Relaxed crystal structures

SrMoO4 (C2/m), relaxed in HSE06:
{"group": "C2/m", "cell": {"a": 11.38, "b": 10.603, "c": 7.728, "beta": 99.95}, "sites": [["Sr", "4g", 0, 0.1947, 0], ["Sr", "4i", 0.2188, 0, 0.3694], ["Mo", "4h", 0, 0.2511, 0.5], ["Mo", "4i", 0.2693, 0, 0.9017], ["O", "4i", 0.1482, 0, 0.0269], ["O", "4i", 0.2107, 0, 0.679], ["O", "8j", 0.0485, 0.1592, 0.3327], ["O", "8j", 0.1461, 0.3649, 0.0449], ["O", "8j", 0.1176, 0.3445, 0.5993]]}
